Relaxed surfaces of Mo3W5S16Se8 (C2)

Miller indices refer to the conventional cell with roughly a = 12.5 Å, b = 10.8 Å, c = 10.6 Å, beta = 90.5°. A slab's termination, or an adsorbate's site, needn't be the most stable one. Unless it was free, the lattice is the bulk crystal's, which may come from another functional.

A (001) slab (3 Mo, 16 S, 8 Se and 5 W atoms), relaxed in r2SCAN+rVV10 with the first 8 atoms held:
32
Lattice="8.2812 0 0 -1.2264 8.1899 0 0 0 21.9962" pbc="T T F"
S 0.667 0.851 10.488
S 3.612 1.885 10.499
S 6.571 2.916 10.488
S 1.235 3.941 10.497
S 4.187 4.971 10.501
S 7.151 5.983 10.484
S 1.808 7.005 10.481
S 4.763 8.045 10.488
S 0.666 0.872 7.339
S 3.614 1.889 7.348
S 6.564 2.916 7.343
S 1.24 3.934 7.346
S 4.191 4.963 7.346
S 7.133 5.981 7.338
S 1.82 7.005 7.336
S 4.767 8.036 7.345
W 4.216 0.183 8.916
Mo 7.176 1.216 8.917
W 1.839 2.225 8.923
Mo 4.792 3.259 8.923
W -0.544 4.278 8.914
W 2.419 5.307 8.917
W 5.364 6.331 8.92
Mo 0.039 7.351 8.904
Se -0.013 2.181 13.385
Se 4.832 3.602 13.707
Se 7.065 3.93 14.35
Se 5.665 6.993 14.359
Se 3.537 0.296 14.887
Se 0.208 0.421 14.901
Se 3.766 2.544 15.488
Se 3.974 7.241 15.94

A (001) slab (6 Mo, 32 S, 16 Se and 10 W atoms), relaxed in r2SCAN+rVV10 with the first 40 atoms held:
64
Lattice="8.2812 0 0 -1.2264 8.1899 0 0 0 32.2126" pbc="T T F"
S 0.667 0.851 10.488
S 3.612 1.885 10.499
S 6.571 2.916 10.488
S 1.235 3.941 10.497
S 4.187 4.971 10.501
S 7.151 5.983 10.484
S 1.808 7.005 10.481
S 4.763 8.045 10.488
Se 0.117 2.359 13.475
Se 4.873 3.502 13.464
Se 6.022 7.002 13.495
Se 2.498 8.171 13.461
Se 0.259 0.344 14.624
Se 3.55 1.998 14.592
Se 6.888 3.66 14.612
Se 4.001 6.876 14.626
S 4.768 0.908 17.599
S 7.708 1.935 17.599
S 2.375 2.964 17.603
S 5.314 3.981 17.599
S 0.005 5 17.59
S 2.951 6.021 17.606
S 5.901 7.047 17.588
S 0.587 8.072 17.586
Mo 0.028 0.227 19.139
W 2.983 1.25 19.149
W 6.5 5.341 19.145
Mo 5.938 2.281 19.152
W 0.6 3.29 19.158
Mo 3.555 4.322 19.165
W 1.181 6.372 19.152
W 4.13 7.396 19.155
S 4.753 0.92 20.705
S 7.712 1.916 20.705
S 2.375 2.95 20.716
S 5.334 3.981 20.704
S -0.002 5.006 20.714
S 2.95 6.037 20.717
S 5.915 7.048 20.701
S 0.571 8.07 20.697
S 0.665 0.871 7.338
S 3.614 1.889 7.348
S 6.563 2.915 7.341
S 1.24 3.934 7.344
S 4.192 4.964 7.346
S 7.132 5.982 7.338
S 1.82 7.006 7.335
S 4.767 8.036 7.343
W 4.216 0.183 8.916
Mo 7.175 1.216 8.916
W 1.838 2.225 8.921
Mo 4.794 3.258 8.923
W -0.544 4.277 8.911
W 2.419 5.307 8.914
W 5.364 6.333 8.921
Mo 0.039 7.351 8.903
Se 7.03 3.245 23.603
Se 3.596 4.668 23.918
Se 5.827 4.992 24.571
Se 4.424 8.052 24.564
Se 2.296 1.357 25.079
Se 7.248 1.479 25.112
Se 2.522 3.603 25.691
Se 3.952 0.109 26.138
